Relaxed point defects in YZnAsO (P4/nmm)

Each is one defect in a periodic cell, named by the atoms that it adds and removes. Nearby atoms may have rearranged, and its site needn't be the most stable one. Unless it was free, the lattice is the bulk crystal's, which may come from another functional.

Zn in place of one O atom (As16O15Y16Zn17, charge +2), loosely relaxed in r2SCAN+rVV10:
64
Lattice="-7.8485 -7.8485 0 7.8485 -7.8485 0 0 -7.8485 8.8191" pbc="T T T"
Zn -4.895 -10.748 0.048
Zn 0.98 -8.856 0.041
Zn 2.947 -6.869 0.016
Zn 0.984 -4.877 0.044
Zn 2.95 -10.833 0.052
Zn -2.978 -8.78 0.074
Zn -1.065 -6.863 0.07
Zn -2.978 -4.949 0.075
As -1.019 -12.725 1.544
As 6.832 -8.86 1.547
As -0.995 -8.826 1.632
As 2.945 -8.841 1.604
As -0.994 -4.904 1.634
As 2.951 -4.891 1.602
As 2.914 -12.801 1.668
As -4.937 -8.782 1.667
Y 0.7 -14.717 2.76
Y -2.972 -14.717 3.271
Y -2.906 -10.83 3.313
Y 4.942 -10.754 3.312
Y 0.951 -6.868 3.312
Y -6.827 -10.762 3.354
Y 1.021 -10.823 3.354
Y -2.995 -6.869 3.445
O -0.939 -14.717 4.268
O -0.952 -18.602 4.409
O -2.918 -16.644 4.396
O -2.918 -12.789 4.396
O 4.881 -12.725 4.448
O -4.868 -10.876 4.405
O -0.951 -10.831 4.41
O 2.981 -10.71 4.406
O -2.967 -8.86 4.45
O 0.984 -8.83 4.402
O -1.007 -6.868 4.422
O 2.932 -6.868 4.365
O 0.984 -4.906 4.403
O 1.081 -16.613 4.47
O 1.08 -12.822 4.47
Zn 1.97 -14.719 5.079
Y -0.953 -16.63 5.452
Y -4.893 -12.825 5.487
Y -0.953 -12.803 5.452
Y 6.899 -12.738 5.484
Y -0.949 -8.846 5.484
Y 2.955 -8.76 5.487
Y 3.08 -17.027 5.714
Y 3.079 -12.409 5.712
As 1.005 -18.665 7.235
As -6.894 -14.716 7.203
As -2.951 -14.715 7.221
As 4.843 -14.719 7.166
As 1.007 -10.767 7.235
As -2.899 -18.563 7.259
As 0.919 -14.715 7.315
As -2.904 -10.869 7.263
Zn 6.793 -14.718 8.715
Zn 0.988 -20.605 8.81
Zn -0.959 -18.594 8.812
Zn 4.863 -16.689 8.785
Zn -4.927 -14.716 8.781
Zn 4.864 -12.745 8.776
Zn -0.957 -10.837 8.812
Zn 0.988 -8.826 8.806

Zn in place of one O atom (As16O15Y16Zn17, charge +1, atomic moments summing to 0.6 μB), loosely relaxed in r2SCAN+rVV10:
64
Lattice="-7.8485 -7.8485 0 7.8485 -7.8485 0 0 -7.8485 8.8191" pbc="T T T"
Zn 0.98 -12.733 0.002
Zn -0.992 -6.868 0.01
Zn 2.945 -6.868 0.003
Zn 0.977 -4.917 0.001
Zn -0.967 -3.03 0.001
Zn 0.98 -1.007 0.008
Zn 2.944 -10.844 0.061
Zn -4.904 -10.742 0.057
Zn -2.983 -8.773 0.086
Zn -2.98 -4.964 0.088
As -1.041 -12.665 1.541
As 6.804 -8.919 1.544
As -0.992 -8.799 1.626
As 2.924 -8.837 1.596
As -0.991 -4.941 1.629
As 2.927 -4.896 1.595
As 2.909 -12.797 1.683
As -4.942 -8.789 1.686
Y 0.629 -14.715 2.689
Y -2.992 -14.715 3.266
Y -2.916 -10.814 3.333
Y 4.933 -10.77 3.334
Y 0.942 -6.867 3.328
Y -6.822 -10.753 3.367
Y 1.027 -10.83 3.366
Y -3 -6.869 3.446
O -0.96 -14.716 4.243
O -0.955 -18.605 4.416
O -2.924 -16.643 4.394
O -6.865 -12.754 4.423
O -2.923 -12.788 4.395
O -4.867 -10.865 4.427
O -0.954 -10.827 4.415
O 2.982 -10.718 4.427
O 0.984 -8.83 4.422
O -1.002 -6.868 4.45
O 2.926 -6.867 4.382
O 1.092 -16.63 4.481
O 1.092 -12.802 4.481
O 4.886 -12.729 4.469
O -2.963 -8.855 4.471
Zn 2.144 -14.717 4.797
Y -0.937 -16.616 5.439
Y -0.937 -12.814 5.439
Y -4.887 -12.812 5.501
Y 6.894 -12.734 5.504
Y -0.954 -8.85 5.503
Y 2.962 -8.771 5.501
Y 3.062 -16.997 5.757
Y 3.062 -12.436 5.756
As 0.995 -18.661 7.232
As -6.894 -14.72 7.245
As -2.947 -14.716 7.223
As 0.979 -14.716 7.208
As 4.882 -14.718 7.203
As 0.994 -10.77 7.234
As -2.909 -18.551 7.254
As -2.911 -10.878 7.258
Zn -0.966 -18.554 8.817
Zn 0.976 -16.665 8.817
Zn 4.853 -16.707 8.782
Zn -4.923 -14.717 8.81
Zn 6.784 -14.716 8.769
Zn 4.854 -12.724 8.775

Zn in place of one As atom (As15O16Y16Zn17, charge +1), relaxed in r2SCAN+rVV10:
64
Lattice="-7.8485 -7.8485 0 7.8485 -7.8485 0 0 -7.8485 8.8191" pbc="T T T"
Zn -4.858 -10.781 0.02
Zn -0.973 -10.792 0.004
Zn 2.991 -10.806 0.021
Zn 6.862 -6.872 0.011
Zn -0.974 -2.951 0.008
Zn 0.987 -12.742 0.064
Zn 1.095 -8.863 0.064
Zn -6.862 -8.844 0.061
Zn -4.991 -6.867 0.077
Zn 1.092 -4.877 0.064
As -0.953 -8.713 1.443
As -0.951 -5.027 1.449
As 2.951 -12.753 1.65
As -0.964 -12.746 1.623
As -4.899 -8.837 1.648
As 3.008 -8.828 1.607
As 6.886 -8.842 1.625
As 3.007 -4.912 1.607
Y -2.948 -14.72 3.312
Y -2.942 -10.82 3.315
Y 4.908 -10.77 3.315
Y -2.946 -6.87 3.333
Y 0.964 -6.872 3.277
Y 0.992 -14.718 3.404
Y -6.859 -10.75 3.36
Y 0.99 -10.84 3.358
O -0.997 -14.718 4.431
O -2.961 -12.761 4.402
O 4.926 -12.747 4.373
O -4.897 -10.795 4.412
O -0.981 -10.802 4.392
O 2.952 -10.794 4.411
O 6.867 -10.788 4.394
O -2.923 -8.843 4.372
O 0.969 -8.843 4.376
O 4.888 -8.829 4.403
O -0.982 -6.871 4.396
O 2.912 -6.871 4.357
O 0.969 -4.9 4.375
O 0.993 -16.656 4.525
O 2.948 -14.719 4.517
O 0.992 -12.782 4.524
Y -1.04 -16.678 5.509
Y 3.017 -16.72 5.522
Y -4.926 -12.777 5.465
Y -1.041 -12.759 5.509
Y 6.868 -12.758 5.468
Y 3.016 -12.719 5.521
Y -0.981 -8.833 5.469
Y 2.922 -8.813 5.466
As -2.917 -18.648 7.218
As 1.018 -18.603 7.245
As -3.216 -14.719 7.161
As 4.954 -14.721 7.204
As -2.916 -10.795 7.219
As 1.016 -10.831 7.244
As -6.905 -14.717 7.252
Zn 0.887 -14.72 7.288
Zn -1.16 -14.715 8.455
Zn 2.912 -14.719 8.661
Zn -2.912 -20.617 8.817
Zn -2.999 -16.661 8.781
Zn 4.936 -16.673 8.818
Zn -2.997 -12.777 8.787

Zn in place of one As atom (As15O16Y16Zn17, charge -3), relaxed in r2SCAN+rVV10:
64
Lattice="-7.8485 -7.8485 0 7.8485 -7.8485 0 0 -7.8485 8.8191" pbc="T T T"
Zn -0.962 -14.719 0.004
Zn 0.98 -12.775 0.021
Zn -0.96 -10.777 0.007
Zn 2.917 -10.776 0.016
Zn -6.867 -8.817 0.021
Zn -2.911 -8.815 0.038
Zn 4.872 -8.81 0.039
Zn -2.918 -4.929 0.041
Zn 4.878 -4.936 0.041
Zn -0.961 -2.964 0.007
Zn 2.923 -2.962 0.014
As -0.977 -12.76 1.606
As 2.934 -12.764 1.607
As 2.968 -8.868 1.643
As -4.911 -8.821 1.606
As 6.869 -8.826 1.604
As 2.967 -4.871 1.637
As -1.02 -8.887 1.656
As -1.02 -4.853 1.655
Y 0.983 -6.87 3.248
Y -2.964 -14.719 3.315
Y 0.984 -14.719 3.349
Y -6.866 -10.817 3.317
Y 0.982 -10.771 3.318
Y -2.919 -6.871 3.312
Y -2.937 -10.794 3.384
Y 4.912 -10.795 3.384
O -1.006 -14.718 4.343
O 0.982 -16.706 4.352
O 2.971 -14.719 4.361
O 0.981 -12.732 4.353
O 0.981 -8.813 4.396
O -0.965 -6.871 4.392
O 2.926 -6.871 4.394
O 0.98 -4.927 4.396
O -0.97 -18.639 4.461
O -2.94 -16.667 4.454
O -2.941 -12.771 4.454
O 4.902 -12.771 4.454
O -4.92 -10.789 4.45
O -0.971 -10.799 4.462
O 2.929 -10.8 4.451
O -2.947 -8.819 4.455
Y -0.933 -16.629 5.529
Y 2.89 -16.635 5.529
Y -4.917 -12.766 5.5
Y -0.934 -12.808 5.53
Y 2.89 -12.804 5.529
Y 6.872 -12.767 5.504
Y -0.977 -8.823 5.504
Y 2.931 -8.825 5.5
Zn 0.971 -14.72 7.016
As 0.982 -18.712 7.224
As -2.946 -18.647 7.246
As -6.86 -14.722 7.213
As -2.99 -14.72 7.24
As 4.981 -14.72 7.235
As -2.95 -10.799 7.247
As 0.984 -10.719 7.221
Zn -0.827 -14.715 8.63
Zn 2.796 -14.719 8.594
Zn 0.98 -12.894 8.65
Zn 0.977 -16.539 8.66
Zn -4.911 -14.717 8.816

Zn in place of one Y atom (As16O16Y15Zn17, charge -1), relaxed in r2SCAN+rVV10:
64
Lattice="-7.8485 -7.8485 0 7.8485 -7.8485 0 0 -7.8485 8.8191" pbc="T T T"
Zn -0.968 -14.718 0.019
Zn 0.981 -12.766 0.038
Zn -6.869 -8.82 0.044
Zn -4.913 -6.868 0.014
As -1 -12.74 1.582
As 2.961 -12.739 1.582
As -4.89 -8.84 1.587
As -0.988 -8.827 1.564
As 2.949 -8.828 1.56
As 6.847 -8.844 1.585
As -0.981 -4.896 1.564
As 2.944 -4.897 1.559
Y -2.888 -14.714 3.301
Y -2.939 -10.789 3.28
Y 0.984 -10.84 3.296
Y 4.909 -10.789 3.279
Y -6.865 -10.737 3.303
Y -2.993 -6.865 3.3
Y 0.985 -6.864 3.28
Zn 0.979 -14.709 4.001
O -0.993 -14.713 4.447
O 2.956 -14.711 4.447
O -2.946 -12.749 4.376
O 4.907 -12.747 4.376
O -4.902 -10.792 4.376
O -0.984 -10.787 4.371
O 2.945 -10.787 4.375
O 6.862 -10.792 4.373
O -2.941 -8.831 4.376
O 0.982 -8.834 4.356
O 4.902 -8.83 4.377
O -0.987 -6.864 4.353
O 2.948 -6.865 4.356
O 0.982 -4.897 4.359
O 0.981 -16.693 4.455
O 0.98 -12.732 4.455
Y -4.912 -12.757 5.448
Y 6.87 -12.757 5.447
Y -0.979 -8.821 5.445
Y 2.935 -8.821 5.448
Y -1.006 -16.697 5.486
Y 2.961 -16.696 5.486
Y -1.008 -12.727 5.489
Y 2.964 -12.729 5.49
As -2.94 -18.632 7.149
As -2.938 -10.793 7.147
As 0.985 -18.661 7.207
As -6.864 -14.719 7.211
As -2.962 -14.714 7.202
As 0.983 -14.718 7.21
As 4.936 -14.715 7.199
As 0.985 -10.766 7.199
Zn -2.933 -20.582 8.794
Zn -1 -18.652 8.782
Zn 2.969 -18.655 8.781
Zn -4.885 -18.618 8.779
Zn -2.958 -16.691 8.803
Zn 0.98 -16.689 8.809
Zn 4.92 -16.695 8.792
Zn -0.993 -14.712 8.784
Zn 2.963 -14.713 8.775
Zn -2.951 -12.736 8.8
Zn 0.98 -12.737 8.797
Zn -0.996 -10.773 8.778

One O vacancy (As32O31Y32Zn32, charge +2), loosely relaxed in r2SCAN+rVV10:
127
Lattice="7.8485 7.8485 -8.8191 7.8485 -7.8485 -8.8191 -7.8485 7.8485 -8.8191" pbc="T T T"
As 6.852 6.864 -24.865
Y 4.914 4.92 -23.119
Y 8.855 4.933 -23.136
O 6.857 8.83 -22.077
O 10.792 4.895 -22.021
O 6.911 4.95 -22.049
O 4.915 6.873 -22.026
Y 6.895 6.894 -20.964
As 4.899 4.893 -19.23
As 8.825 4.893 -19.235
As 4.911 8.829 -19.249
Zn 2.943 0.981 -17.684
Zn 6.868 0.981 -17.662
Zn 8.844 2.929 -17.651
Zn 12.74 2.928 -17.651
Zn 0.983 6.871 -17.652
Zn 4.903 6.87 -17.652
Zn 0.983 10.788 -17.651
Zn 4.903 10.788 -17.652
Zn 10.792 0.981 -17.632
Zn 0.991 2.932 -17.649
Zn 4.895 2.931 -17.648
Zn 2.943 4.896 -17.602
Zn 6.851 4.923 -17.629
Zn 2.943 8.83 -17.633
As 6.884 -0.984 -16.046
As 10.793 -0.975 -16.029
As 2.942 -0.914 -15.989
As -0.996 2.947 -16.046
As 2.942 2.877 -15.989
As 6.883 2.947 -16.046
As 10.793 2.938 -16.029
As -0.992 6.878 -16.046
As 2.943 6.862 -16.033
As 6.878 6.877 -16.046
As -0.992 10.784 -16.046
As 2.944 10.798 -16.033
Y 0.805 0.981 -14.493
Y 5.083 0.981 -14.493
Y 4.881 -2.915 -14.317
Y 8.821 -2.928 -14.3
Y 8.862 0.981 -14.308
Y 12.723 0.981 -14.309
Y -2.934 4.891 -14.3
Y 1.006 4.878 -14.317
Y 4.881 4.877 -14.318
Y 8.821 4.891 -14.301
Y -2.937 8.83 -14.306
Y 0.977 8.83 -14.336
Y 4.91 8.83 -14.336
O 6.878 0.981 -13.258
O 0.987 6.857 -13.255
O 4.9 6.856 -13.256
O 0.987 10.802 -13.255
O 6.824 -2.898 -13.23
O 10.792 -2.933 -13.23
O 8.82 -0.975 -13.207
O 1.11 -0.853 -13.232
O 4.777 -0.854 -13.232
O 10.792 0.981 -13.212
O 1.11 2.815 -13.233
O 4.777 2.815 -13.232
O -2.934 2.937 -13.207
O 8.82 2.937 -13.207
O -0.937 4.861 -13.23
O 2.943 4.916 -13.203
O 6.824 4.861 -13.23
O 10.792 4.896 -13.23
O -2.929 6.853 -13.231
O 8.815 6.852 -13.231
O -0.972 8.83 -13.228
O 2.943 8.83 -13.248
O 6.858 8.83 -13.228
O -2.929 10.806 -13.231
Y -0.967 6.858 -12.161
Y 2.943 6.9 -12.153
Y 6.853 6.858 -12.161
Y -0.967 10.801 -12.161
Y 2.943 10.759 -12.153
Y 6.84 -0.954 -12.144
Y 10.792 -0.986 -12.125
Y -0.954 2.916 -12.145
Y 6.84 2.916 -12.145
Y 10.791 2.948 -12.125
Y 2.943 -1.16 -11.972
Y 2.943 3.122 -11.973
As 1.04 0.981 -10.466
As 4.846 0.98 -10.466
As 4.911 -2.955 -10.414
As 8.836 -2.956 -10.41
As 8.823 0.98 -10.43
As -2.95 4.916 -10.41
As 0.976 4.917 -10.415
As 4.911 4.917 -10.415
As 8.836 4.917 -10.41
As -2.936 8.828 -10.438
As 0.986 8.829 -10.435
As 4.901 8.829 -10.436
Zn 6.867 -6.867 -8.843
Zn 2.943 -2.942 -8.78
Zn 6.885 -2.925 -8.809
Zn 0.989 -0.97 -8.83
Zn 4.896 -0.97 -8.828
Zn -0.974 0.981 -8.837
Zn 2.943 0.982 -8.764
Zn 6.86 0.982 -8.838
Zn 0.988 2.932 -8.83
Zn 4.896 2.931 -8.829
Zn -4.905 4.914 -8.783
Zn -0.998 4.888 -8.81
Zn 2.944 4.905 -8.781
Zn 6.884 4.888 -8.81
Zn -6.858 6.878 -8.829
Zn -2.953 6.878 -8.828
Zn 0.996 6.881 -8.832
Zn 4.891 6.882 -8.832
As 2.942 -0.986 -7.204
As -0.971 2.934 -7.227
As 2.942 2.951 -7.204
Y 0.975 0.981 -5.487
O 2.943 0.982 -4.409
O -2.949 2.954 -4.436
O 0.967 2.958 -4.411
Y 2.943 -0.988 -3.335
Y -0.996 2.953 -3.342
Y 2.943 2.95 -3.335
As 0.973 0.979 -1.619
